Relaxed surfaces of PbS (C2/c)

Miller indices refer to the conventional cell with roughly a = 13.3 Å, b = 13.3 Å, c = 12.9 Å, beta = 109.9°. A slab's termination, or an adsorbate's site, needn't be the most stable one. Unless it was free, the lattice is the bulk crystal's, which may come from another functional.

A (001) slab (20 Pb and 20 S atoms), relaxed in r2SCAN+rVV10:
40
Lattice="9.3745 0 0 0.0096 9.3745 0 0 0 23.4384" pbc="T T F"
Pb 8.058 4.296 7.194
Pb 4.295 6.191 7.243
Pb 0.571 8.055 7.245
Pb 6.158 0.541 7.252
Pb 2.43 2.412 7.256
S 8.986 1.495 7.45
S 5.251 3.365 7.438
S 3.372 8.989 7.437
S 1.488 5.235 7.463
S 7.121 7.104 7.453
S 6.17 0.542 9.919
S 2.441 2.426 9.92
S 8.059 4.299 9.872
S 4.3 6.178 9.905
S 0.557 8.06 9.905
Pb 8.928 1.484 10.112
Pb 5.253 3.417 10.097
Pb 1.488 5.187 10.124
Pb 7.165 7.093 10.109
Pb 3.367 8.992 10.139
Pb 0.674 0.609 13.329
Pb 4.351 2.517 13.342
Pb 8.153 4.408 13.299
Pb 2.585 6.283 13.315
Pb 6.29 8.214 13.326
S 7.226 1.596 13.52
S 1.592 3.472 13.533
S 5.346 5.328 13.519
S 9.088 7.218 13.534
S 3.477 9.086 13.566
S 0.663 0.652 15.986
S 4.404 2.518 16
S 8.156 4.403 16.001
S 2.537 6.283 15.975
S 6.28 8.156 15.988
Pb 7.227 1.609 16.186
Pb 1.579 3.478 16.196
Pb 5.36 5.338 16.183
Pb 9.092 7.203 16.194
Pb 3.479 9.087 16.244

A (24-1) slab (80 Pb and 80 S atoms), relaxed in r2SCAN+rVV10:
160
Lattice="17.7797 0 0 3.8455 20.2905 0 0 0 26.4044" pbc="T T F"
S 7.191 5.156 7.313
Pb 5.439 7.084 7.568
S 4.012 2.554 7.743
Pb 15.013 12.482 8.1
S 13.266 14.4 8.103
Pb 2.382 4.512 8.183
S 5.008 19.981 8.308
S 1.62 8.231 8.536
Pb 12.097 9.817 8.629
S 10.253 11.72 8.627
Pb 17.152 1.562 8.696
S 14.94 4.295 8.716
Pb 17.088 6.304 8.654
Pb 4.11 10.299 8.71
S 10.849 0.036 8.832
S 15.283 8.247 8.798
Pb 17.786 10.314 8.763
S 19.941 12.133 8.785
S 6.039 12.336 8.826
Pb 4.184 14.371 8.837
Pb 12.977 2.118 8.867
S 11.108 4.026 8.918
Pb 8.897 6.516 8.926
Pb 8.183 14.301 8.859
Pb 12.394 18.36 8.851
Pb 9.04 1.988 8.969
Pb 13.104 6.231 9.009
S 10.27 16.374 8.969
S 19.983 16.977 9.002
S 6.757 0.056 9.067
S 7.063 8.576 9.132
S 6.294 16.315 9.052
Pb 8.419 18.292 9.094
Pb 18.186 18.864 9.227
Pb 5.988 3.606 9.284
S 16.769 13.866 9.63
S 4.242 5.8 9.724
Pb 14.917 15.852 9.758
Pb 3.015 1.039 9.857
S 1.117 3.066 10.207
Pb 11.798 13.361 10.195
S 13.713 11.294 10.276
Pb 4.119 18.429 10.354
S 10.824 8.5 10.67
S 16.02 0.131 10.791
Pb 8.98 10.475 10.75
Pb 1.908 7.978 11.236
S 7.88 5.518 11.3
Pb 19.017 15.669 11.301
S 17.274 6.247 11.386
S 3.899 10.168 11.448
S 17.032 17.629 11.361
Pb 15.253 4.069 11.467
Pb 15.478 8.28 11.533
S 17.827 10.009 11.49
S 12.983 2.118 11.588
Pb 6.003 7.558 11.597
Pb 6.091 12.186 11.573
Pb 19.801 12.181 11.551
S 4.193 14.178 11.603
S 8.199 14.228 11.622
S 12.582 18.269 11.589
Pb 14.854 20.114 11.609
S 9.112 1.887 11.729
Pb 11.044 4.028 11.725
S 13.413 6.034 11.695
Pb 6.851 0.027 11.815
Pb 10.5 16.237 11.75
Pb 6.385 16.251 11.842
S 4.756 2.689 11.942
S 8.6 18.181 11.855
Pb 15.851 12.76 12.06
S 13.982 14.752 12.062
Pb 2.993 4.724 12.355
S 5.558 20.266 12.523
Pb 12.568 9.822 12.69
S 10.754 11.748 12.72
Pb 17.716 1.89 12.929
Pb 9.652 6.996 13.132
S 20.412 17.289 13.127
S 7.855 8.922 13.278
Pb 18.614 19.215 13.272
Pb 6.704 4.03 13.475
S 17.512 14.463 13.684
Pb 15.698 16.389 13.714
S 4.929 5.945 13.882
Pb 3.648 1.196 14.05
S 14.284 11.459 14.342
Pb 12.415 13.451 14.344
S 1.884 3.232 14.463
S 1.886 8.03 14.549
Pb 17.57 5.893 14.59
Pb 4.101 9.96 14.562
Pb 13.376 1.893 14.679
S 15.309 4.033 14.676
Pb 17.766 9.974 14.654
S 14.853 20.177 14.709
S 11.437 3.803 14.816
Pb 13.412 6.097 14.796
S 15.684 7.941 14.815
S 2.287 11.983 14.782
S 6.293 12.033 14.801
Pb 4.395 14.025 14.832
Pb 4.483 18.653 14.807
Pb 9.167 1.851 14.937
Pb 8.465 14.03 14.854
S 10.439 16.202 14.915
Pb 12.788 17.931 14.871
S 11.234 8.582 15.043
S 6.587 16.043 14.956
S 10.992 19.964 15.018
S 16.54 0.402 15.104
Pb 9.249 10.542 15.104
Pb 8.578 18.233 15.168
S 8.4 5.789 15.614
Pb 19.286 15.736 15.654
S 17.442 17.711 15.734
Pb 6.367 7.782 16.051
S 14.553 14.916 16.129
S 5.524 2.855 16.198
Pb 16.468 12.85 16.21
Pb 3.625 4.881 16.547
Pb 13.349 10.359 16.646
S 2.399 0.12 16.68
S 11.497 12.345 16.775
Pb 0.653 2.314 17.121
Pb 10.08 7.347 17.177
S 17.664 5.864 17.338
Pb 2.068 7.919 17.31
S 3.424 17.635 17.272
Pb 15.38 3.932 17.435
S 8.283 9.234 17.402
S 17.996 9.837 17.435
S 4.192 9.895 17.352
Pb 15.162 19.98 17.396
S 13.312 1.894 17.486
Pb 11.443 3.802 17.537
Pb 2.303 11.909 17.545
Pb 19.369 19.695 17.478
S 13.572 5.885 17.572
Pb 15.872 7.851 17.553
Pb 6.303 11.839 17.567
S 4.448 13.875 17.579
S 8.325 14.078 17.619
Pb 10.48 15.897 17.642
S 12.983 17.964 17.606
S 9.481 1.625 17.688
Pb 7.268 4.358 17.709
Pb 6.376 15.912 17.695
S 18.014 14.491 17.777
Pb 16.169 16.394 17.776
Pb 11.178 19.907 17.75
S 8.866 17.979 17.868
S 5.478 6.229 18.097
Pb 4.259 1.408 18.221
S 15 11.81 18.302
Pb 13.253 13.728 18.304
S 2.628 3.366 18.661
Pb 5.047 19.127 18.836
S 17.23 0.765 19.092

A (21-1) slab (80 Pb and 80 S atoms), relaxed in r2SCAN+rVV10:
160
Lattice="18.5322 0 0 3.6748 19.6246 0 0 0 25.929" pbc="T T F"
S 1.807 8.268 7.385
S 8.039 0.391 7.507
Pb 13.404 17.994 7.463
S 4.886 11.105 7.645
Pb 18.567 10.137 7.909
Pb 12.726 1.433 8.075
Pb 3.134 12.924 8.244
S 8.001 13.772 8.209
S 10.98 3.368 8.287
S 15.393 11.744 8.368
S 19.709 15.812 8.365
Pb 3.416 17.787 8.389
S 1.964 0.101 8.462
Pb 4.279 1.987 8.464
Pb 8.728 5.856 8.467
S 10.876 7.879 8.507
Pb 13.264 9.541 8.526
Pb 17.579 13.73 8.465
S 6.496 3.908 8.579
S 16.552 0.118 8.787
Pb 15.592 4.159 8.79
Pb 9.207 9.879 8.824
S 11.499 11.64 8.813
Pb 13.575 13.685 8.768
Pb 6.367 15.678 8.815
S 15.814 15.705 8.806
S 11.577 16.485 8.817
Pb 17.879 17.698 8.835
S 2.522 3.973 8.889
S 6.917 7.894 8.905
Pb 18.777 2.091 8.987
Pb 4.777 5.91 8.985
Pb 19.043 6.598 9.085
S 13.904 6.093 9.176
Pb 3.68 9.246 9.217
Pb 10.006 18.645 9.154
S 14.82 19.306 9.503
Pb 9.209 1.712 9.611
S 17.126 8.577 9.566
Pb 6.58 11.873 9.705
S 20.275 11.203 9.885
Pb 9.759 14.443 10.209
S 14.103 2.354 10.255
S 4.764 13.941 10.297
Pb 12.16 4.326 10.639
S 8.071 16.542 10.785
S 17.155 4.819 10.935
Pb 15.724 11.345 11.045
Pb 20.185 15.33 11.057
S 3.649 17.459 11.128
S 4.515 1.659 11.188
S 8.944 5.623 11.202
Pb 11.222 7.551 11.247
S 17.804 13.492 11.172
Pb 6.051 19.214 11.175
Pb 6.835 3.529 11.323
Pb 15.374 6.954 11.338
S 13.366 9.571 11.273
Pb 13 17.081 11.276
S 1.794 7.441 11.397
S 13.932 13.387 11.482
S 18.329 17.344 11.504
S 11.354 19.209 11.469
Pb 20.382 19.468 11.523
Pb 2.759 3.686 11.636
Pb 7.151 7.721 11.615
S 9.44 9.558 11.577
Pb 11.56 11.615 11.584
S 0.569 1.641 11.652
S 5.054 5.554 11.707
Pb 16.025 15.458 11.651
S 4.928 10.278 11.846
Pb 18.561 9.426 11.984
Pb 12.54 0.278 12.112
S 8.09 12.948 12.183
S 10.769 2.315 12.357
Pb 3.122 12.18 12.455
Pb 6.436 14.921 12.702
Pb 15.821 3.054 12.766
S 11.268 15.592 12.818
S 14.047 4.979 13.111
Pb 18.879 5.65 13.227
Pb 9.494 17.518 13.163
Pb 3.661 8.392 13.474
S 14.546 18.257 13.572
S 17.225 7.623 13.746
Pb 9.101 0.669 13.817
Pb 6.755 11.146 13.945
S 20.387 10.293 14.083
S 20.262 15.018 14.222
Pb 9.291 5.114 14.278
Pb 13.755 8.957 14.345
Pb 18.164 12.851 14.314
Pb 4.024 16.886 14.293
S 6.214 18.931 14.277
Pb 4.933 1.104 14.406
S 6.986 3.228 14.425
S 11.384 7.184 14.447
S 15.876 11.014 14.352
S 13.961 1.363 14.46
S 4.989 13.131 14.532
Pb 9.942 13.618 14.591
Pb 18.481 17.043 14.606
Pb 12.316 3.491 14.653
S 11.949 11.001 14.656
Pb 14.094 13.021 14.682
S 16.371 14.949 14.727
S 20.801 18.913 14.741
Pb 0.732 1.358 14.754
S 3.134 3.113 14.801
S 7.512 7.08 14.757
Pb 5.131 5.242 14.872
Pb 9.591 9.226 14.884
S 8.16 15.753 14.994
S 17.244 4.029 15.144
Pb 13.155 16.246 15.29
S 2.019 6.631 15.632
Pb 15.556 6.129 15.72
S 11.212 18.218 15.674
S 5.04 9.369 16.044
Pb 18.735 8.698 16.224
Pb 16.106 18.86 16.318
S 10.496 1.266 16.426
S 8.189 11.995 16.363
Pb 3.103 11.326 16.713
Pb 15.309 1.926 16.775
Pb 6.272 13.973 16.844
S 11.411 14.479 16.753
Pb 20.539 14.661 16.944
Pb 6.538 18.481 16.942
S 18.398 12.678 17.024
S 4.261 16.599 17.04
S 5.088 0.829 17.142
Pb 7.436 2.874 17.094
S 13.738 4.087 17.112
S 9.502 4.866 17.123
Pb 18.948 4.894 17.114
S 13.816 8.932 17.116
Pb 16.108 10.692 17.105
Pb 9.724 16.412 17.139
Pb 11.74 6.887 17.161
Pb 12.051 11.031 17.403
S 14.439 12.693 17.422
S 18.82 16.664 17.35
S 1.144 0.846 17.467
Pb 3.368 2.784 17.54
Pb 7.736 6.842 17.464
Pb 16.587 14.716 17.462
Pb 21.037 18.585 17.465
S 5.606 4.76 17.564
S 9.922 8.827 17.561
S 14.335 17.204 17.642
S 17.314 6.8 17.72
Pb 3.649 7.648 17.685
Pb 12.59 19.138 17.854
Pb 6.748 10.434 18.02
S 1.897 9.466 18.284
S 13.601 0.556 18.423
Pb 11.912 2.577 18.466
S 4.976 12.304 18.544

A (42-1) slab (80 Pb and 80 S atoms), relaxed in r2SCAN+rVV10:
160
Lattice="13.9772 0 0 -0.5591 25.8258 0 0 0 26.4896" pbc="T T F"
S 9.16 20.424 7.412
Pb 11.457 21.623 7.819
S 7.086 24.069 7.76
Pb -0.054 11.297 8.099
S 2.275 12.63 8.145
S 5.763 1.932 8.207
Pb 9.39 25.263 8.206
S 12.926 1.123 8.739
Pb 7.983 3.107 8.741
Pb 8.652 8.83 8.691
S 7.095 11.393 8.744
Pb 5.536 13.968 8.695
Pb 12.151 15.141 8.738
Pb 2.523 18.94 8.704
S 1.244 21.765 8.698
S 3.651 5.465 8.816
S 9.933 6.208 8.76
S 4.174 16.585 8.796
Pb -0.216 24.339 8.834
Pb 11.48 3.658 8.865
S 7.889 15.269 8.986
S 0.455 16.368 9
S 4.914 20.393 8.966
Pb 3.548 22.998 9.013
Pb 1.26 2.406 9.073
Pb 12.356 7.505 9.05
S 10.935 10.157 9.091
Pb 9.378 12.715 9.132
Pb 6.436 17.91 9.113
S 2.122 25.637 9.093
S 13.766 4.973 9.151
Pb 9.934 18.494 9.195
Pb 5.833 6.746 9.344
Pb 7.766 21.911 9.283
S 1.09 9.239 9.491
S 12.317 19.713 9.529
Pb 3.361 10.727 9.74
Pb 5.805 25.553 9.721
S 10.351 23.252 9.782
S 13.054 12.935 10.159
S 8.856 0.939 10.286
Pb 4.385 3.195 10.289
Pb 1.563 14.158 10.332
S 6.795 4.566 10.793
Pb 2.35 6.703 10.906
S 11.089 16.179 11.015
Pb 13.5 17.62 11.326
S 4.617 8.102 11.368
S 8.289 8.687 11.427
S 5.35 13.844 11.442
Pb 0.847 21.521 11.405
Pb 12.538 0.884 11.492
Pb 9.596 6.046 11.494
Pb 6.624 11.086 11.453
S 2.456 19.019 11.451
S 9.041 19.821 11.475
S -0.406 24.204 11.547
S 11.231 3.554 11.599
Pb 3.815 16.366 11.596
Pb 7.74 15.16 11.708
Pb 4.815 20.417 11.711
S 0.911 2.204 11.807
S 12.027 7.413 11.762
S 8.971 12.483 11.825
S 6.148 17.689 11.842
S 3.207 22.822 11.781
Pb 10.612 10.047 11.862
Pb 11.356 21.132 11.927
Pb 1.985 25.545 11.862
Pb 13.578 4.868 11.95
Pb 0.107 10.195 11.989
S 6.951 23.382 11.986
S 2.339 11.709 12.075
S 5.575 1.199 12.344
Pb 9.304 24.599 12.472
Pb 11.943 14.016 12.73
Pb 7.915 2.388 12.812
S 3.493 4.717 12.802
S 0.279 15.368 12.983
Pb 5.76 6.001 13.241
Pb 9.812 17.644 13.249
S 1.316 8.278 13.507
S 12.079 18.928 13.687
Pb 7.656 21.257 13.678
Pb 3.628 9.629 13.76
Pb 5.709 24.872 14.018
S 9.996 22.447 14.146
S 13.232 11.936 14.415
S 8.621 0.263 14.504
Pb 1.487 13.45 14.501
Pb 1.994 18.777 14.54
Pb 4.215 2.513 14.563
S 9.424 5.957 14.648
Pb 4.959 13.598 14.628
Pb 13.027 23.926 14.628
S 12.364 0.824 14.709
S 6.601 11.162 14.664
S 3.544 16.233 14.727
S 0.684 21.442 14.682
Pb 10.757 3.229 14.779
Pb 7.832 8.486 14.781
Pb 11.757 7.279 14.894
S 4.341 20.091 14.89
S 1.441 25.267 14.942
S 6.531 3.825 15.014
S 13.116 4.626 15.038
S 10.222 9.801 15.047
Pb 8.948 12.559 15.036
Pb 5.975 17.6 14.995
Pb 3.033 22.761 14.998
Pb 0.747 2.124 15.085
S 7.283 14.959 15.063
S 10.954 15.543 15.121
Pb 2.071 6.026 15.163
S 4.483 7.466 15.475
Pb 13.222 16.943 15.583
S 8.777 19.08 15.697
Pb 0.031 9.487 16.158
Pb 11.186 20.45 16.201
S 6.716 22.707 16.204
S 2.517 10.711 16.331
S 5.221 0.394 16.708
Pb 12.211 12.918 16.75
Pb 9.207 23.918 16.768
S 3.255 3.932 16.96
S 0.505 14.406 16.999
Pb 9.739 16.899 17.145
Pb 7.806 1.734 17.206
Pb 5.637 5.151 17.294
S 1.806 18.673 17.338
Pb 9.136 5.736 17.377
Pb 6.194 10.93 17.358
S 4.636 13.489 17.399
Pb 3.215 16.14 17.439
Pb 0.334 21.24 17.417
S 12.891 23.834 17.396
Pb 12.023 0.648 17.477
S 10.658 3.252 17.524
S 1.14 7.278 17.489
S 7.682 8.377 17.504
Pb 4.091 19.987 17.624
S 11.398 7.061 17.694
S 8.477 12.253 17.745
S 5.638 17.437 17.73
S 11.92 18.18 17.673
Pb 7.588 20.538 17.748
Pb 1.251 25.132 17.656
S 0.35 1.881 17.791
Pb 13.049 4.706 17.785
Pb 3.42 8.504 17.751
Pb 10.036 9.677 17.795
Pb 6.919 14.816 17.799
S 2.646 22.523 17.751
S 13.296 11.016 18.345
S 9.809 21.714 18.283
Pb 5.623 24.209 18.283
Pb 1.649 12.349 18.39
Pb 4.115 2.023 18.67
S 7.926 25.402 18.73
S 6.411 3.222 19.077

A (241) slab (80 Pb and 80 S atoms), relaxed in r2SCAN+rVV10:
160
Lattice="13.9772 0 0 3.7478 27.8337 0 0 0 27.4374" pbc="T T F"
S 3.333 2.466 7.307
S 8.274 26.309 7.761
S 9.331 22.289 8.272
Pb 5.513 3.321 8.407
S 10.959 18.491 8.784
Pb 1.845 4.205 8.878
Pb 10.453 27.094 8.878
Pb 2.964 0.35 9.035
S 9.457 2.489 9.137
Pb 8.472 5.356 9.2
S 7.502 8.087 9.165
Pb 6.328 10.853 9.18
S 5.387 13.615 9.232
Pb 4.289 16.451 9.192
S 3.304 19.183 9.23
Pb 16.112 21.954 9.207
S 15.213 24.731 9.165
Pb 14.205 27.537 9.176
S 11.983 14.478 9.33
Pb 11.55 23.153 9.271
Pb 7.834 24.199 9.597
S 4.15 5.208 9.827
S 13.164 10.415 9.926
Pb 13.067 19.38 9.984
S 12.795 0.539 10.131
Pb 11.776 3.349 10.121
S 8.705 11.68 10.111
S 6.656 17.252 10.072
Pb 9.232 20.19 10.094
S 4.503 22.796 10.05
Pb 3.58 25.643 10.144
S 10.817 6.13 10.204
Pb 9.767 8.952 10.227
Pb 7.694 14.483 10.205
Pb 5.608 20.167 10.168
S 5.365 1.257 10.262
Pb 14.252 15.273 10.367
S 14.561 6.464 10.631
Pb 10.583 16.461 10.646
S 10.259 25.09 10.736
Pb 15.397 11.259 10.971
S 1.796 2.536 11.088
Pb 11.66 12.476 11.168
S 11.541 21.243 11.299
Pb 8.338 2.106 11.651
S 7.518 4.912 11.748
Pb 2.839 7.235 11.73
Pb 6.376 7.587 11.65
Pb 14.119 24.407 11.687
S 6.675 26.408 11.666
Pb 12.948 8.408 11.789
S 5.475 10.508 11.759
Pb 4.345 13.282 11.78
S 3.498 16.113 11.816
S 13 17.286 11.829
Pb 16.251 18.781 11.797
S 15.341 21.628 11.837
S 13.286 27.209 11.751
Pb 4.11 3.434 12.129
S 7.838 22.395 12.172
S 14.178 13.35 12.307
Pb 14.186 4.522 12.625
S 10.787 2.992 12.661
S 8.69 8.513 12.74
Pb 5.934 17.035 12.717
S 9.099 18.445 12.714
S 4.705 19.707 12.728
S 16.534 25.229 12.658
Pb 11.882 0.309 12.794
Pb 9.94 5.802 12.839
Pb 7.87 11.331 12.75
S 6.738 14.129 12.755
Pb 3.743 22.518 12.766
Pb 8.976 27.346 12.773
S 1.285 9.43 12.993
Pb 1.451 0.469 13.1
S 10.472 14.559 13.211
Pb 10.235 23.258 13.237
Pb 6.525 24.407 13.62
S 2.584 5.34 13.652
S 11.572 10.535 13.786
Pb 11.379 19.302 13.817
S 3.685 1.316 14.227
Pb 7.669 20.451 14.201
Pb 12.705 15.406 14.337
S 12.871 6.445 14.444
Pb 4.216 10.073 14.599
Pb 2.275 15.567 14.643
S 7.419 1.746 14.682
Pb 6.287 4.544 14.687
S 5.466 7.363 14.698
Pb 8.928 16.363 14.665
Pb 14.162 21.192 14.672
S 13.199 24.002 14.709
S 8.806 25.264 14.723
Pb 11.97 26.674 14.721
Pb 13.947 11.354 14.813
S 3.369 12.884 14.777
S 15.347 18.48 14.779
S 13.956 2.525 15.13
Pb 10.047 12.442 15.309
S 10.066 21.314 15.266
Pb 1.208 7.467 15.648
S 16.54 22.081 15.6
Pb 15.63 24.928 15.641
S 4.905 26.423 15.608
S 14.406 27.596 15.621
Pb 9.811 2.593 15.658
S 8.681 5.367 15.678
Pb 11.317 8.64 15.708
S 6.639 10.963 15.689
S 4.619 16.5 15.686
Pb 7.781 8.289 15.787
Pb 5.819 13.769 15.787
S 11.229 17.301 15.772
Pb 3.785 19.302 15.75
S 6.363 22.466 16.138
Pb 2.496 3.4 16.269
S 12.361 13.34 16.35
Pb 12.737 4.617 16.467
S 7.646 18.619 16.701
S 13.573 9.411 16.807
Pb 7.322 27.248 16.791
Pb 13.882 0.603 17.07
Pb 6.463 1.393 17.232
Pb 4.389 6.924 17.211
S 3.339 9.746 17.233
S 8.791 14.618 17.176
S 5.452 4.195 17.326
Pb 2.38 12.527 17.317
S 15.339 15.337 17.307
Pb 14.324 18.066 17.293
Pb 8.672 23.519 17.343
Pb 12.297 23.543 17.27
S 13.401 20.913 17.387
S 11.248 26.457 17.365
S 0.993 5.461 17.511
Pb 4.837 24.329 17.453
S 10.007 10.667 17.61
Pb 10.07 19.51 17.841
S 2.174 1.398 18.108
S 8.769 2.26 18.205
Pb 5.684 10.519 18.238
Pb 6.355 20.556 18.167
Pb 15.77 21.755 18.23
S 14.6 24.526 18.208
Pb 13.616 27.258 18.245
Pb 7.828 5.022 18.257
S 6.654 7.788 18.272
S 4.7 13.386 18.3
Pb 3.699 16.172 18.262
S 2.691 18.978 18.273
Pb 11.192 15.526 18.402
Pb 12.312 11.671 18.56
Pb 7.451 16.615 18.559
S 6.946 25.218 18.654
Pb 8.643 12.554 19.03
S 8.573 21.42 19.165
S 9.631 17.4 19.677
S 10.824 13.41 20.131

A (210) slab (80 Pb and 80 S atoms), relaxed in r2SCAN+rVV10 with the first 64 atoms held:
160
Lattice="12.956 0 0 4.6603 29.267 0 0 0 27.6573" pbc="T T F"
S 11.591 19.883 11.435
Pb 9.453 5.233 11.53
Pb 10.009 28.476 11.75
S 7.827 13.877 11.755
Pb 9.937 9.425 12.013
S 12.119 24.024 12.008
Pb 5.833 3.401 12.233
S 8.355 18.018 12.328
Pb 10.324 13.478 12.632
S 12.54 28.138 12.564
Pb 12.794 7.502 12.8
Pb 6.316 7.573 12.833
Pb 13.77 13.391 12.818
Pb 14.642 19.266 12.811
Pb 15.521 25.055 12.838
Pb 11.827 1.688 12.911
S 12.503 4.571 12.884
S 13.372 10.429 12.891
S 14.306 16.294 12.888
S 8.808 22.149 12.875
S 15.286 22.14 12.87
S 16.215 27.989 12.882
S 8.392 3.005 13.121
Pb 10.904 17.593 13.149
Pb 6.713 11.674 13.426
S 9.224 26.262 13.453
S 1.401 1.278 13.693
Pb 2.095 4.212 13.736
S 2.33 7.127 13.704
S 8.808 7.118 13.7
S 3.311 12.973 13.686
S 4.244 18.838 13.683
Pb 11.3 21.694 13.742
S 5.113 24.696 13.69
Pb 5.789 27.579 13.663
Pb 2.975 10.001 13.764
Pb 3.846 15.876 13.756
Pb 4.822 21.765 13.775
Pb 7.292 15.789 13.942
S 5.077 1.129 14.01
S 9.261 11.249 14.246
Pb 11.783 25.866 14.341
S 5.497 5.243 14.567
Pb 7.679 19.842 14.561
Pb 7.607 0.791 14.825
S 9.789 15.39 14.819
Pb 8.164 24.034 15.045
S 6.025 9.384 15.139
Pb 7.994 4.844 15.444
S 10.21 19.504 15.376
Pb 11.44 4.757 15.63
Pb 12.312 10.632 15.622
Pb 13.191 16.421 15.65
Pb 15.124 28.135 15.611
Pb 8.646 28.205 15.644
S 11.042 1.795 15.703
S 11.975 7.66 15.7
S 6.478 13.515 15.686
S 12.956 13.506 15.682
S 13.885 19.355 15.693
Pb 14.157 22.32 15.722
S 14.833 25.204 15.695
S 10.722 23.638 15.932
Pb 8.573 8.959 15.96
Pb 10.993 24.667 7.464
S 9.144 14.286 7.969
Pb 11.495 28.914 8.048
S 13.457 24.281 8.109
S 13.99 28.497 8.672
Pb 11.618 13.929 8.884
S 10.18 22.595 9.018
Pb 7.832 7.812 9.238
S 10.762 26.625 9.438
Pb 8.232 12.23 9.462
S 10.28 7.45 10.003
Pb 8.531 16.01 10.03
Pb 12.659 22.221 9.962
S 6.492 1.394 10.081
Pb 13.489 26.142 10.073
S 12.873 1.49 10.204
Pb 13.257 4.56 10.194
S 13.892 7.313 10.192
Pb 14.093 10.339 10.231
S 14.693 13.181 10.156
Pb 15.041 16.303 10.213
S 15.654 19.05 10.191
Pb 16.174 22.05 10.181
S 16.602 24.88 10.193
Pb 17.027 27.991 10.169
S 10.736 11.753 10.314
S 6.927 5.697 10.684
Pb 9.066 20.416 10.749
Pb 8.958 0.816 10.938
S 11.077 15.705 10.892
S 2.787 4.053 11.018
Pb 4.209 12.875 11.035
S 4.575 15.742 11.022
S 6.57 27.441 11.028
Pb 2.373 1.193 11.123
Pb 3.369 7.02 11.099
S 3.668 9.903 11.066
Pb 5.199 18.684 11.101
S 5.67 21.569 11.061
Pb 6.091 24.566 11.126
S 7.403 9.728 11.215
Pb 9.611 24.474 11.16
S 6.886 17.571 16.142
Pb 4.296 3.073 16.42
S 0.969 4.325 16.614
Pb 4.899 6.982 16.638
Pb 9.009 12.928 16.638
S 2.762 16.047 16.624
S 7.363 21.829 16.642
S 3.691 21.914 16.628
S 1.88 10.191 16.712
Pb 3.512 18.989 16.663
S 11.114 27.587 16.662
S 4.608 27.756 16.719
Pb 0.675 1.358 16.751
Pb 1.475 7.275 16.801
Pb 2.452 13.128 16.807
Pb 4.514 24.825 16.797
Pb 9.341 17.051 17.024
S 6.922 2.68 17.105
Pb 5.348 11.389 17.229
Pb 9.792 21.46 17.372
S 7.699 25.944 17.37
S 7.39 6.74 17.565
Pb 5.83 15.31 17.782
S 3.711 0.671 17.956
S 7.783 10.908 18.176
Pb 12.862 19.512 18.234
Pb 13.772 25.383 18.227
Pb 10.055 1.997 18.279
Pb 10.903 7.769 18.323
S 11.393 10.748 18.323
Pb 11.864 13.732 18.284
Pb 10.155 25.508 18.337
S 4.192 4.939 18.441
S 10.605 4.854 18.371
S 12.429 16.569 18.392
S 13.35 22.419 18.426
S 14.154 28.309 18.365
S 8.357 14.884 18.709
Pb 6.285 0.035 18.827
Pb 6.719 4.602 19.085
Pb 13.115 4.46 19.246
S 15.279 19.107 19.222
S 16.188 24.988 19.238
S 12.53 1.545 19.26
S 13.329 7.418 19.306
Pb 13.833 10.378 19.273
S 14.236 13.298 19.281
Pb 14.913 16.209 19.267
Pb 15.83 22.028 19.254
Pb 7.341 27.833 19.322
Pb 16.599 27.943 19.315
S 4.936 13.173 19.372
Pb 7.391 12.755 20.152
S 9.723 27.357 20.325
